Relaxed point defects in Tl3BeCl5 (I4/mcm)

Each is one defect in a periodic cell, named by the atoms that it adds and removes. Nearby atoms may have rearranged, and its site needn't be the most stable one. Unless it was free, the lattice is the bulk crystal's, which may come from another functional.

One Cl vacancy (Be8Cl39Tl24, charge +1), relaxed in r2SCAN+rVV10:
71
Lattice="-8.3852 -8.3852 0 8.3852 -8.3852 0 0 0 13.3645" pbc="T T T"
Tl -5.457 -6.92 0.004
Cl 1.137 -13.784 2.147
Cl -1.193 -11.445 2.14
Cl 3.059 -9.574 2.14
Cl -5.388 -9.527 2.139
Cl -3.054 -7.202 2.141
Cl 5.397 -7.245 2.141
Cl 1.188 -5.33 2.142
Cl -1.135 -2.988 2.14
Be -0.008 -12.606 3.324
Be -4.214 -8.386 3.326
Be 4.223 -8.389 3.322
Be 0.005 -4.164 3.323
Tl -4.192 -12.576 3.396
Tl 0 -8.387 3.351
Tl -4.184 -4.187 3.398
Tl 0 -16.768 3.579
Cl -1.165 -13.75 4.542
Cl 1.159 -11.419 4.491
Cl -3.029 -9.552 4.497
Cl 5.365 -9.549 4.539
Cl -5.356 -7.223 4.538
Cl 3.037 -7.221 4.489
Cl -1.161 -5.352 4.492
Cl 1.168 -3.022 4.537
Tl 1.381 -13.873 6.675
Tl -1.338 -11.209 6.685
Tl -5.481 -9.767 6.679
Tl 2.826 -9.729 6.675
Cl -8.383 -8.384 6.679
Cl 0.001 -8.388 6.68
Tl -2.824 -7.047 6.682
Tl 5.483 -7.009 6.681
Tl 1.338 -5.563 6.677
Cl -4.191 -4.194 6.678
Cl 4.195 -4.196 6.679
Tl -1.373 -2.897 6.678
Cl -1.159 -13.752 8.816
Cl 5.362 -9.552 8.82
Cl -5.362 -7.219 8.815
Cl 1.165 -3.02 8.815
Cl 1.169 -11.427 8.867
Cl -3.039 -9.554 8.869
Cl 3.029 -7.229 8.862
Cl -1.162 -5.354 8.865
Tl -8.382 -8.385 9.777
Be 0.002 -12.613 10.035
Be -4.222 -8.381 10.033
Tl 0.001 -8.384 10.01
Be 4.218 -8.391 10.032
Tl -4.192 -4.198 9.962
Be 0.006 -4.166 10.029
Tl 4.193 -4.2 9.961
Cl 1.141 -13.79 11.22
Cl -1.184 -11.446 11.212
Cl 3.056 -9.574 11.217
Cl -5.403 -9.515 11.219
Cl -3.062 -7.198 11.22
Cl 5.392 -7.243 11.21
Cl 1.191 -5.327 11.215
Cl -1.132 -2.99 11.214
Tl -1.453 -13.853 13.358
Tl 1.308 -11.222 13.363
Tl 5.464 -9.842 13.359
Tl -2.831 -9.697 13.356
Cl -0.002 -8.389 13.361
Tl 2.837 -7.081 13.359
Tl -1.306 -5.55 13.358
Cl -4.195 -4.201 13.363
Cl 4.19 -4.19 13.359
Tl 1.457 -2.925 13.36

One Cl vacancy (Be8Cl39Tl24, charge -1), relaxed in r2SCAN+rVV10:
71
Lattice="-8.3852 -8.3852 0 8.3852 -8.3852 0 0 0 13.3645" pbc="T T T"
Tl -5.888 -7.274 0.006
Tl 2.852 -7.013 0.001
Tl -1.368 -5.541 0
Tl 1.12 -2.488 0.003
Cl 1.17 -13.713 2.172
Cl -1.147 -11.377 2.163
Cl -5.321 -9.577 2.177
Cl 2.991 -9.524 2.157
Cl -2.999 -7.253 2.151
Cl 5.336 -7.213 2.174
Cl 1.144 -5.379 2.158
Cl -1.173 -3.044 2.17
Tl 0 -16.758 3.043
Tl -4.187 -12.575 3.221
Tl 4.196 -12.566 3.216
Tl 0.001 -8.384 3.34
Be -0.023 -12.548 3.355
Be -4.161 -8.376 3.355
Be 4.165 -8.405 3.353
Be 0.016 -4.211 3.354
Cl -1.193 -13.725 4.508
Cl 1.171 -11.432 4.546
Cl 5.336 -9.58 4.506
Cl -5.34 -7.197 4.495
Cl 3.054 -7.201 4.541
Cl -1.181 -5.335 4.535
Cl 1.187 -3.042 4.511
Cl -3.044 -9.562 4.555
Tl 1.341 -13.972 6.674
Tl -1.374 -11.234 6.684
Tl 2.851 -9.768 6.678
Tl -5.583 -9.724 6.68
Cl -8.382 -8.386 6.663
Cl -0.001 -8.387 6.678
Tl 5.582 -7.051 6.681
Tl -2.846 -7.002 6.677
Tl 1.374 -5.54 6.675
Cl -4.191 -4.197 6.667
Cl 4.193 -4.192 6.678
Tl -1.339 -2.801 6.681
Cl -1.181 -13.734 8.846
Cl 1.184 -11.441 8.815
Cl -3.051 -9.565 8.818
Cl -5.332 -7.188 8.846
Cl 3.042 -7.214 8.803
Cl -1.174 -5.343 8.813
Cl 5.339 -9.577 8.859
Cl 1.191 -3.048 8.851
Be -0.013 -12.56 10.001
Be -4.167 -8.365 10.002
Tl 0 -8.392 10.021
Be 4.161 -8.399 10.002
Be 0.02 -4.225 10.002
Tl 4.185 -4.201 10.138
Tl -4.187 -4.197 10.157
Tl 0.003 -0.008 10.344
Cl 1.179 -13.729 11.184
Cl -1.142 -11.391 11.192
Cl -5.342 -9.551 11.182
Cl 2.995 -9.523 11.202
Cl -2.997 -7.248 11.205
Cl 5.317 -7.192 11.179
Cl 1.148 -5.391 11.199
Cl -1.169 -3.061 11.188
Tl -1.088 -14.326 13.352
Tl 1.363 -11.233 13.359
Tl -2.848 -9.776 13.352
Tl 5.954 -9.465 13.351
Cl 0 -8.384 13.361
Cl -4.201 -4.217 13.36
Cl 4.168 -4.187 13.358

One Cl vacancy (Be8Cl39Tl24, charge -2, atomic moments summing to 0.4 μB), relaxed in r2SCAN+rVV10:
71
Lattice="-8.3852 -8.3852 0 8.3852 -8.3852 0 0 0 13.3645" pbc="T T T"
Tl 6.422 -9.206 0.043
Tl -1.312 -5.551 0.008
Cl -4.197 -4.297 -0.001
Tl -0.854 -14.632 0.087
Cl 1.281 -13.66 2.202
Cl -1.152 -11.417 2.151
Cl -5.354 -9.532 2.181
Cl 2.974 -9.547 2.151
Cl -2.984 -7.258 2.166
Cl 1.184 -5.42 2.202
Cl -1.144 -3.094 2.168
Cl 5.025 -6.972 2.282
Tl 8.289 -8.336 3.059
Tl -4.245 -12.497 3.169
Tl 4.228 -12.509 3.16
Be 0.001 -12.553 3.347
Be -4.163 -8.368 3.364
Tl -0.005 -8.425 3.39
Be 4.066 -8.364 3.368
Be 0.039 -4.24 3.364
Cl -1.138 -13.765 4.491
Cl 5.368 -9.484 4.455
Cl -5.315 -7.189 4.522
Cl -1.164 -5.356 4.547
Cl 1.179 -3.053 4.538
Cl 1.134 -11.4 4.572
Cl -3.051 -9.574 4.552
Cl 2.869 -7.363 4.671
Cl -4.18 -4.198 6.592
Tl 1.34 -13.987 6.676
Tl -1.41 -11.277 6.676
Tl 2.874 -9.813 6.713
Tl -5.604 -9.717 6.685
Cl -0.026 -8.438 6.684
Cl 8.374 -8.373 6.704
Tl -2.87 -6.995 6.655
Tl 5.565 -7.032 6.672
Tl 1.369 -5.517 6.683
Cl 4.174 -4.209 6.677
Tl -1.374 -2.786 6.67
Cl 1.122 -11.404 8.775
Cl -3.033 -9.562 8.791
Cl 2.985 -7.274 8.759
Cl -5.285 -7.16 8.815
Cl -1.168 -5.392 8.764
Cl 1.171 -3.071 8.833
Cl -1.145 -13.774 8.863
Cl 5.385 -9.511 8.888
Be -0.003 -12.561 10.007
Be -4.141 -8.352 9.97
Tl 0.007 -8.422 9.972
Be 4.143 -8.373 10.019
Be 0.013 -4.279 9.972
Tl 4.184 -4.192 10.198
Tl 4.223 -12.532 10.257
Tl 8.344 -8.411 10.291
Cl 1.282 -13.655 11.141
Cl -5.337 -9.533 11.13
Cl -1.15 -11.405 11.196
Cl 2.993 -9.547 11.189
Cl -2.97 -7.254 11.19
Cl 5.197 -7.085 11.175
Cl 1.157 -5.443 11.153
Cl -1.18 -3.157 11.16
Tl -5.855 -7.308 13.337
Cl 4.021 -4.096 13.345
Tl 1.12 -2.467 13.32
Tl 1.313 -11.239 13.354
Tl -2.83 -9.734 13.358
Cl -0.018 -8.407 13.353
Tl 2.871 -7.065 13.354

One Be vacancy (Be7Cl40Tl24, charge -2), relaxed in r2SCAN+rVV10:
71
Lattice="-8.3852 -8.3852 0 8.3852 -8.3852 0 0 0 13.3645" pbc="T T T"
Tl 5.575 -9.769 -0.001
Tl -2.855 -9.726 0.026
Tl -5.531 -7.044 0.028
Tl 2.812 -7.002 0.001
Tl -1.278 -13.857 0.136
Tl 1.276 -11.298 0.134
Tl -1.37 -5.566 0.052
Tl 1.371 -2.82 0.051
Cl 1.306 -13.884 1.988
Cl -1.304 -11.273 1.984
Cl 3.037 -9.542 2.112
Cl 5.35 -7.234 2.111
Cl 1.154 -5.347 2.138
Cl -1.151 -3.039 2.137
Cl -5.355 -9.549 2.199
Cl -3.03 -7.224 2.2
Tl 0.001 -16.379 3.34
Tl -3.797 -12.58 3.344
Tl 3.796 -12.577 3.343
Tl -0.002 -8.778 3.339
Be 4.193 -8.387 3.325
Be 0.002 -4.193 3.342
Be -4.193 -8.387 3.359
Cl 5.354 -9.551 4.484
Cl 3.033 -7.222 4.484
Cl -1.151 -5.347 4.545
Cl 1.155 -3.04 4.546
Cl -3.038 -9.542 4.573
Cl -5.348 -7.232 4.573
Cl -1.303 -13.885 4.695
Cl 1.303 -11.271 4.696
Tl 1.278 -13.857 6.547
Tl -1.276 -11.299 6.549
Tl 1.371 -5.567 6.632
Tl -1.369 -2.82 6.632
Tl -5.574 -9.769 6.684
Tl 2.854 -9.725 6.657
Cl -0.003 -8.381 6.743
Tl -2.811 -7.003 6.682
Tl 5.533 -7.046 6.655
Cl -4.187 -4.195 6.742
Cl 4.187 -4.191 6.743
Cl 0.004 -0.007 6.744
Cl -1.162 -13.743 8.843
Cl 1.165 -11.417 8.845
Cl -3.024 -9.552 8.782
Cl -5.358 -7.217 8.782
Cl -1.15 -5.345 8.822
Cl 1.15 -3.045 8.822
Cl 5.375 -9.567 8.945
Cl 3.012 -7.204 8.943
Tl 0.001 -16.729 10.024
Tl -4.153 -12.58 10.024
Be 0 -12.58 10.024
Tl 4.154 -12.58 10.024
Be -4.192 -8.385 9.962
Tl 0.001 -8.424 10.024
Be 0 -4.195 10.024
Be 4.193 -8.385 10.086
Cl -5.374 -9.567 11.103
Cl -3.01 -7.204 11.105
Cl 1.162 -13.743 11.205
Cl -1.163 -11.417 11.204
Cl 1.151 -5.345 11.226
Cl -1.15 -3.045 11.226
Cl 3.025 -9.553 11.266
Cl 5.36 -7.217 11.266
Cl 0.004 -8.382 13.305
Cl -4.185 -4.191 13.304
Cl 4.187 -4.195 13.304
Cl -0.003 -0.006 13.304

One Be vacancy (Be7Cl40Tl24, charge -1, atomic moments summing to 0.8 μB), relaxed in r2SCAN+rVV10:
71
Lattice="-8.3852 -8.3852 0 8.3852 -8.3852 0 0 0 13.3645" pbc="T T T"
Tl 5.578 -9.771 0.006
Tl -2.825 -9.747 0.047
Tl -5.562 -7.022 0.045
Tl 2.809 -7.001 0.004
Tl -1.297 -13.867 0.094
Tl 1.292 -11.285 0.097
Tl -1.363 -5.553 0.05
Tl 1.362 -2.834 0.051
Cl 1.263 -13.894 1.97
Cl -1.265 -11.28 1.97
Cl 3.036 -9.542 2.128
Cl 5.349 -7.229 2.12
Cl 1.151 -5.357 2.14
Cl -1.15 -3.033 2.141
Cl -5.351 -9.544 2.173
Cl -3.045 -7.219 2.171
Tl 0.001 -16.429 3.34
Tl -3.781 -12.586 3.341
Tl 3.78 -12.583 3.345
Tl 0 -8.742 3.34
Be -4.194 -8.385 3.343
Be 4.195 -8.384 3.34
Be 0.001 -4.195 3.342
Cl 5.351 -9.544 4.51
Cl 3.048 -7.217 4.512
Cl -1.149 -5.356 4.543
Cl 1.153 -3.034 4.543
Cl -3.036 -9.542 4.556
Cl -5.349 -7.228 4.561
Cl -1.263 -13.894 4.714
Cl 1.266 -11.28 4.713
Tl 1.297 -13.868 6.589
Tl -1.292 -11.286 6.587
Tl 2.825 -9.746 6.636
Tl 5.564 -7.023 6.639
Tl 1.363 -5.554 6.634
Tl -1.36 -2.833 6.632
Tl -5.577 -9.771 6.677
Cl 0.009 -8.384 6.738
Cl 8.371 -8.385 6.741
Tl -2.808 -7.001 6.679
Cl -4.184 -4.183 6.73
Cl 4.191 -4.203 6.737
Cl -1.157 -13.746 8.841
Cl 1.158 -11.408 8.842
Cl -3.035 -9.551 8.79
Cl -5.354 -7.224 8.791
Cl -1.152 -5.347 8.826
Cl 1.15 -3.034 8.824
Cl 5.361 -9.562 8.898
Cl 3.026 -7.21 8.902
Tl 0.001 -16.755 10.024
Tl -4.168 -12.576 10.025
Be 0.001 -12.577 10.024
Tl 4.169 -12.576 10.022
Be -4.194 -8.386 9.985
Tl 0 -8.404 10.024
Be 0 -4.191 10.024
Be 4.195 -8.386 10.063
Cl -5.36 -9.562 11.15
Cl -3.024 -7.21 11.146
Cl 1.157 -13.746 11.207
Cl -1.157 -11.407 11.207
Cl 1.153 -5.348 11.222
Cl -1.15 -3.034 11.224
Cl 3.037 -9.552 11.258
Cl 5.356 -7.224 11.257
Cl -8.37 -8.384 13.307
Cl -0.009 -8.384 13.312
Cl -4.19 -4.203 13.309
Cl 4.185 -4.184 13.316

One Be vacancy (Be7Cl40Tl24, charge -3, atomic moments summing to 0.3 μB), relaxed in r2SCAN+rVV10:
71
Lattice="-8.3852 -8.3852 0 8.3852 -8.3852 0 0 0 13.3645" pbc="T T T"
Tl 5.566 -9.766 0.02
Tl -5.541 -7.034 0.013
Tl 2.82 -7.008 0.035
Tl -1.375 -5.559 0.038
Tl 1.367 -2.82 0.018
Tl 1.247 -11.326 0.146
Tl -1.26 -13.815 0.186
Cl 1.304 -13.879 2.001
Cl -1.295 -11.254 1.985
Cl 3.04 -9.555 2.14
Cl 5.34 -7.269 2.146
Cl 1.154 -5.334 2.143
Cl -1.148 -3.026 2.135
Cl -5.346 -9.571 2.151
Cl -3.025 -7.244 2.164
Tl 0.001 -16.336 3.34
Tl -3.745 -12.597 3.311
Tl 0 -8.809 3.34
Be -4.187 -8.413 3.319
Be 0.001 -4.179 3.341
Tl 3.745 -12.596 3.375
Be 4.188 -8.412 3.364
Cl -3.039 -9.556 4.543
Cl 5.346 -9.572 4.531
Cl -5.338 -7.27 4.537
Cl 3.027 -7.243 4.52
Cl -1.154 -5.334 4.539
Cl 1.149 -3.026 4.548
Cl -1.304 -13.879 4.683
Cl 1.294 -11.254 4.698
Tl 1.26 -13.816 6.497
Tl -1.247 -11.327 6.537
Tl -2.819 -7.009 6.648
Tl 1.376 -5.559 6.645
Tl -5.565 -9.766 6.663
Tl 2.847 -9.731 6.691
Tl 5.542 -7.034 6.671
Tl -1.366 -2.819 6.665
Cl 0.01 -8.36 6.778
Cl -4.164 -4.182 6.766
Cl 4.18 -4.209 6.789
Cl -0.005 -0.01 6.778
Cl -3.027 -9.529 8.754
Cl -5.353 -7.205 8.757
Cl -1.147 -5.358 8.821
Cl 1.161 -3.058 8.831
Cl -1.173 -13.771 8.874
Cl 1.179 -11.423 8.87
Cl 5.365 -9.548 8.958
Cl 3.017 -7.198 8.951
Be -4.191 -8.368 9.941
Tl 0.001 -16.687 10.024
Tl -4.128 -12.564 10.025
Be 0.001 -12.595 10.024
Tl 4.129 -12.564 10.023
Tl 0 -8.428 10.024
Be 0.001 -4.208 10.024
Be 4.192 -8.368 10.107
Cl -5.364 -9.548 11.09
Cl -3.016 -7.198 11.097
Cl 1.174 -13.771 11.173
Cl -1.177 -11.422 11.177
Cl 1.148 -5.358 11.226
Cl -1.16 -3.058 11.217
Cl 3.027 -9.529 11.294
Cl 5.354 -7.206 11.291
Cl -0.01 -8.36 13.272
Cl -4.179 -4.208 13.258
Cl 4.166 -4.183 13.281
Cl 0.007 -0.01 13.27
Tl -2.847 -9.732 13.357

One Tl vacancy (Be8Cl40Tl23, charge -1), loosely relaxed in r2SCAN+rVV10:
71
Lattice="-8.3852 -8.3852 0 8.3852 -8.3852 0 0 0 13.3645" pbc="T T T"
Tl -1.26 -13.846 0.002
Tl 5.488 -9.766 0.004
Tl -2.789 -9.745 0
Tl 2.818 -7.082 0.004
Tl -5.547 -6.983 0.004
Tl -1.331 -5.521 0.001
Cl 4.194 -4.202 0
Tl 1.359 -2.83 0.002
Cl 3.028 -9.546 2.131
Cl -3.028 -7.229 2.148
Cl 1.137 -13.768 2.174
Cl -1.18 -11.441 2.163
Cl -5.35 -9.549 2.151
Cl 5.369 -7.214 2.158
Cl 1.186 -5.339 2.165
Cl -1.148 -3.007 2.166
Tl 4.112 -12.529 3.243
Tl 0.037 -8.457 3.23
Tl -0.008 -16.747 3.315
Tl -4.164 -12.586 3.311
Be -0.008 -12.587 3.342
Be -4.188 -8.387 3.341
Be 4.185 -8.394 3.317
Be 0.007 -4.186 3.349
Cl 1.159 -11.418 4.526
Cl -3.029 -9.552 4.528
Cl 5.353 -9.546 4.522
Cl -5.351 -7.227 4.528
Cl 3.037 -7.22 4.52
Cl -1.162 -5.358 4.51
Cl 1.168 -3.025 4.536
Cl -1.165 -13.74 4.567
Tl 1.374 -13.939 6.681
Cl 4.186 -12.569 6.656
Tl -1.355 -11.204 6.687
Tl -5.546 -9.747 6.682
Tl 2.832 -9.745 6.686
Cl 0.009 -8.392 6.659
Cl 8.381 -8.384 6.679
Tl -2.824 -7.014 6.685
Tl 5.538 -7.036 6.681
Tl 1.339 -5.571 6.684
Cl 4.196 -4.199 6.68
Tl -1.373 -2.851 6.683
Cl -1.164 -13.753 8.794
Cl 1.16 -11.423 8.839
Cl -3.031 -9.55 8.835
Cl 5.359 -9.541 8.844
Cl -5.358 -7.224 8.834
Cl 3.036 -7.22 8.842
Cl 1.168 -3.022 8.828
Cl -1.162 -5.362 8.851
Be -0.008 -12.597 10.018
Be -4.191 -8.384 10.018
Be 4.187 -8.391 10.044
Be 0.006 -4.187 10.011
Tl -0.01 -16.747 10.052
Tl -4.172 -12.591 10.061
Tl 4.11 -12.543 10.162
Tl 0.041 -8.47 10.164
Cl 1.136 -13.769 11.197
Cl -1.189 -11.45 11.188
Cl -5.351 -9.545 11.211
Cl 3.033 -9.548 11.231
Cl -3.034 -7.226 11.214
Cl 5.364 -7.212 11.211
Cl 1.185 -5.338 11.198
Cl -1.147 -3.009 11.197
Cl -0.011 -8.366 13.356
Cl 8.376 -8.387 13.363
Cl -4.18 -4.203 13.359

One Tl vacancy (Be8Cl40Tl23, charge -2, atomic moments summing to 0.3 μB), relaxed in r2SCAN+rVV10:
71
Lattice="-8.3852 -8.3852 0 8.3852 -8.3852 0 0 0 13.3645" pbc="T T T"
Tl -1.261 -13.854 0.006
Cl -0.008 -8.368 0
Tl 2.822 -7.089 0.019
Tl -5.539 -6.977 0.011
Tl -1.33 -5.525 0.005
Cl -4.176 -4.199 0.002
Tl 1.361 -2.823 0
Cl 3.03 -9.55 2.133
Cl 1.122 -13.76 2.17
Cl -1.181 -11.438 2.159
Cl -5.355 -9.555 2.152
Cl -3.02 -7.234 2.159
Cl 5.377 -7.22 2.163
Cl 1.179 -5.32 2.163
Cl -1.138 -2.999 2.164
Tl 4.115 -12.51 3.211
Tl 0.05 -8.447 3.205
Tl -0.011 -16.738 3.312
Tl -4.167 -12.573 3.299
Be -0.013 -12.578 3.341
Be -4.189 -8.397 3.338
Be 4.187 -8.4 3.316
Be 0.01 -4.17 3.353
Cl 1.154 -11.409 4.522
Cl -3.035 -9.56 4.528
Cl 5.355 -9.551 4.518
Cl -5.356 -7.243 4.528
Cl 3.034 -7.228 4.516
Cl -1.155 -5.339 4.517
Cl 1.168 -3.013 4.544
Cl -1.162 -13.72 4.579
Cl 4.186 -12.572 6.642
Tl 1.38 -13.94 6.68
Tl -1.358 -11.199 6.688
Tl -5.544 -9.742 6.693
Tl 2.838 -9.737 6.695
Cl 0.005 -8.393 6.654
Tl -2.827 -7.019 6.673
Tl 5.529 -7.045 6.669
Tl 1.343 -5.58 6.681
Cl 4.193 -4.192 6.677
Tl -1.385 -2.849 6.684
Cl -0.001 -0.003 6.672
Cl -1.163 -13.762 8.782
Cl 1.153 -11.446 8.836
Cl -3.026 -9.537 8.839
Cl 5.366 -9.529 8.846
Cl -5.35 -7.217 8.832
Cl 3.043 -7.208 8.843
Cl -1.162 -5.368 8.849
Cl 1.162 -3.042 8.819
Be -0.016 -12.614 10.015
Be -4.19 -8.374 10.022
Be 4.19 -8.379 10.045
Be 0.007 -4.2 10.011
Tl 8.365 -8.378 10.057
Tl 4.211 -4.226 10.07
Tl 4.106 -12.548 10.203
Tl 0.038 -8.49 10.187
Cl 1.119 -13.785 11.2
Cl -1.186 -11.47 11.19
Cl -5.356 -9.539 11.205
Cl 3.029 -9.536 11.223
Cl -3.028 -7.219 11.216
Cl 5.371 -7.206 11.211
Cl 1.179 -5.344 11.206
Cl -1.135 -3.022 11.2
Tl 5.482 -9.761 13.36
Tl -2.787 -9.741 13.353
Cl 4.193 -4.196 13.362
Cl -0.002 -0.005 13.361

One interstitial Cl atom (Be8Cl41Tl24, charge +1), loosely relaxed in r2SCAN+rVV10:
73
Lattice="-8.3852 -8.3852 0 8.3852 -8.3852 0 0 0 13.3645" pbc="T T T"
Tl -1.335 -13.946 0.041
Tl 1.365 -11.19 0.03
Tl -2.809 -9.758 0.025
Tl 5.562 -9.723 0.034
Tl -5.558 -7.048 0.043
Tl 2.808 -7.014 0.036
Tl -1.367 -5.582 0.032
Cl -4.193 -4.191 0.047
Tl 1.335 -2.823 0.039
Cl 4.192 -4.192 0.05
Cl -8.384 -8.383 0.905
Cl 1.256 -13.638 2.206
Cl -1.181 -11.441 2.168
Cl -5.251 -9.651 2.201
Cl 3.064 -9.57 2.167
Cl -3.058 -7.21 2.171
Cl 5.265 -7.134 2.211
Cl 1.18 -5.318 2.175
Cl -1.26 -3.124 2.201
Tl 4.19 -12.578 3.265
Tl -0.003 -8.384 3.294
Tl 4.192 -4.194 3.265
Be 0.021 -12.547 3.362
Be -4.169 -8.413 3.36
Be 4.17 -8.37 3.362
Be -0.026 -4.211 3.363
Tl 8.368 -8.38 3.676
Cl -1.114 -13.734 4.566
Cl 1.125 -11.327 4.568
Cl -2.95 -9.516 4.569
Cl 5.352 -9.507 4.568
Cl -5.361 -7.28 4.558
Cl 2.946 -7.265 4.565
Cl -1.133 -5.433 4.566
Cl 1.102 -3.019 4.566
Tl 1.49 -13.765 6.603
Tl -5.376 -9.883 6.61
Tl 5.377 -6.889 6.607
Tl -1.495 -3.01 6.617
Tl -1.317 -11.208 6.708
Tl 2.825 -9.706 6.711
Cl -0.001 -8.385 6.705
Tl -2.83 -7.065 6.703
Tl 1.316 -5.564 6.699
Cl -4.194 -4.194 6.716
Cl 4.191 -4.194 6.719
Cl 0 -0.007 6.771
Cl 1.115 -11.435 8.794
Cl -3.044 -9.493 8.794
Cl 3.042 -7.268 8.793
Cl -1.11 -5.352 8.792
Cl -0.948 -14.035 8.925
Cl 5.64 -9.332 8.93
Cl -5.645 -7.432 8.926
Cl 0.95 -2.753 8.927
Tl 0.003 -0.002 9.214
Tl -0.001 -8.389 10.044
Be 0.071 -12.629 10.061
Tl 4.189 -12.579 10.131
Be -4.24 -8.453 10.061
Be 4.236 -8.309 10.063
Be -0.071 -4.157 10.061
Tl 4.188 -4.193 10.13
Cl -1.23 -11.518 11.129
Cl 3.125 -9.609 11.134
Cl -3.132 -7.153 11.134
Cl 1.226 -5.265 11.138
Cl 1.343 -13.561 11.29
Cl -5.178 -9.727 11.285
Cl 5.17 -7.036 11.289
Cl -1.346 -3.218 11.283
Cl -0.001 -0.003 11.561
Cl 0 -8.385 13.305

One interstitial Cl atom (Be8Cl41Tl24, charge -1), loosely relaxed in r2SCAN+rVV10:
73
Lattice="-8.3852 -8.3852 0 8.3852 -8.3852 0 0 0 13.3645" pbc="T T T"
Tl -2.738 -9.668 0.029
Tl 5.622 -9.721 0.026
Cl -4.14 -12.577 0.146
Cl -8.3 -8.334 0.135
Tl -1.223 -5.501 0.11
Tl 1.455 -2.801 0.071
Tl -1.327 -13.893 0.17
Cl 0.171 -8.435 0.209
Tl 2.89 -7.015 0.222
Cl 3.138 -9.671 2.117
Cl -2.983 -7.19 2.128
Cl 1.285 -13.672 2.223
Cl -1.022 -11.376 2.21
Cl -1.145 -2.91 2.224
Cl -5.23 -9.6 2.312
Cl 5.476 -7.349 2.329
Cl 1.259 -5.248 2.282
Tl -4.059 -12.591 3.345
Tl -8.201 -8.316 3.287
Be 0.126 -12.526 3.436
Be 4.218 -8.536 3.405
Tl 0.081 -8.373 3.382
Be -4.046 -8.346 3.376
Be -0.047 -4.16 3.376
Tl -4.165 -4.201 3.49
Cl -2.761 -9.448 4.514
Cl 2.995 -7.34 4.487
Cl -1.217 -5.366 4.501
Cl -1.07 -13.657 4.592
Cl -5.194 -7.167 4.566
Cl 1.041 -3.032 4.632
Cl 1.268 -11.375 4.657
Cl 5.231 -9.738 4.654
Tl -5.305 -9.965 6.236
Cl 8.096 -8.362 6.203
Tl 5.495 -7.063 6.579
Tl 1.326 -5.64 6.621
Cl 4.263 -4.268 6.669
Cl -4.12 -4.124 6.739
Tl -1.258 -11.236 6.795
Cl 0.011 -8.427 6.807
Tl -2.799 -6.977 6.832
Tl 2.843 -9.752 6.866
Tl -1.235 -2.754 6.874
Tl 1.536 -14.235 7.015
Cl -6.589 -8.669 8.49
Cl -3.327 -9.525 8.749
Cl -1.167 -13.797 8.84
Cl 1.422 -3.447 8.835
Cl 1.247 -11.534 8.942
Cl 2.987 -7.094 8.88
Cl 5.419 -9.292 8.959
Cl -1.096 -5.458 8.991
Cl -4.646 -6.535 9.37
Be -4.91 -8.519 9.573
Tl -4.143 -12.512 10.019
Be -0.019 -12.634 10.062
Tl 4.491 -12.224 10.13
Be 4.143 -8.187 10.104
Be 0.176 -4.351 10.1
Tl -0.109 -8.337 10.25
Tl 8.07 -8.254 10.507
Cl -1.206 -11.412 11.16
Cl -0.906 -2.994 11.194
Cl 1.031 -13.824 11.316
Cl -5.331 -9.421 11.344
Cl 3.026 -9.412 11.261
Cl 5.216 -6.99 11.351
Cl 1.243 -5.469 11.416
Cl -2.543 -7.25 11.725
Cl 4.289 -12.472 13.323
Tl 1.389 -11.243 13.337
Tl -5.289 -6.913 13.266

One interstitial Be atom (Be9Cl40Tl24, charge +2), relaxed in r2SCAN+rVV10:
73
Lattice="-8.3852 -8.3852 0 8.3852 -8.3852 0 0 0 13.3645" pbc="T T T"
Cl 8.354 -8.363 0.031
Tl 2.933 -7.003 0.004
Tl -1.443 -5.447 0.011
Tl -5.625 -7.051 0.141
Cl -4.195 -4.245 0.135
Cl -0.065 -8.489 0.174
Be -1.226 -9.093 1.553
Cl -1.274 -10.98 2.083
Cl -5.278 -9.692 2.059
Cl -2.592 -7.777 2.124
Cl -1.144 -3.002 2.129
Cl 1.039 -13.515 2.189
Cl 3.008 -9.498 2.198
Cl 5.377 -7.21 2.164
Cl 1.161 -5.367 2.155
Be -0.001 -4.186 3.327
Tl -0.016 -0.044 3.315
Tl 4.208 -12.402 3.405
Be -4.173 -8.66 3.363
Be 4.236 -8.376 3.35
Tl 4.044 -4.218 3.396
Be 0.026 -12.435 3.477
Tl 0.398 -8.17 3.882
Cl -5.164 -7.151 4.172
Cl -1.345 -13.445 4.449
Cl 5.394 -9.545 4.536
Cl -1.196 -5.365 4.471
Cl 1.153 -3.014 4.522
Cl 1.102 -11.235 4.597
Cl 3.109 -7.182 4.596
Cl -3.184 -9.753 4.689
Tl 1.36 -13.964 6.536
Cl -8.371 -8.377 6.611
Tl -2.906 -7.025 6.627
Tl 5.608 -7.015 6.686
Cl -4.187 -4.206 6.661
Tl -1.332 -2.848 6.713
Tl -5.603 -9.758 6.809
Tl 2.957 -9.768 6.797
Cl 0.025 -8.366 6.765
Tl 1.359 -5.459 6.757
Cl 4.155 -4.192 6.761
Tl -1.401 -11.229 6.873
Cl -1.111 -13.808 8.831
Cl 1.249 -11.527 8.805
Cl 3.051 -7.192 8.83
Cl -5.377 -7.095 8.75
Cl -1.224 -5.422 8.834
Cl 5.382 -9.531 8.862
Cl 1.138 -3.108 8.928
Cl -3.088 -9.479 8.953
Tl -0.03 -8.388 9.907
Tl 4.159 -4.296 9.923
Be 0.076 -12.658 10.006
Be 4.195 -8.367 10.031
Tl 8.317 -8.372 9.976
Be -4.288 -8.239 10.009
Tl -4.188 -4.197 9.966
Be -0.069 -4.286 10.058
Cl -5.566 -9.382 11.137
Cl -1.06 -11.442 11.158
Cl 2.992 -9.517 11.18
Cl 5.35 -7.206 11.24
Cl 1.057 -5.488 11.249
Cl -1.237 -3.111 11.238
Cl 1.194 -13.822 11.253
Cl -3.167 -7.123 11.271
Tl -3.223 -10.007 12.826
Tl -1.33 -13.962 13.345
Tl 1.525 -11.348 13.254
Cl 4.142 -4.266 13.316
Tl 1.253 -2.851 13.288
Tl 5.529 -9.741 13.353
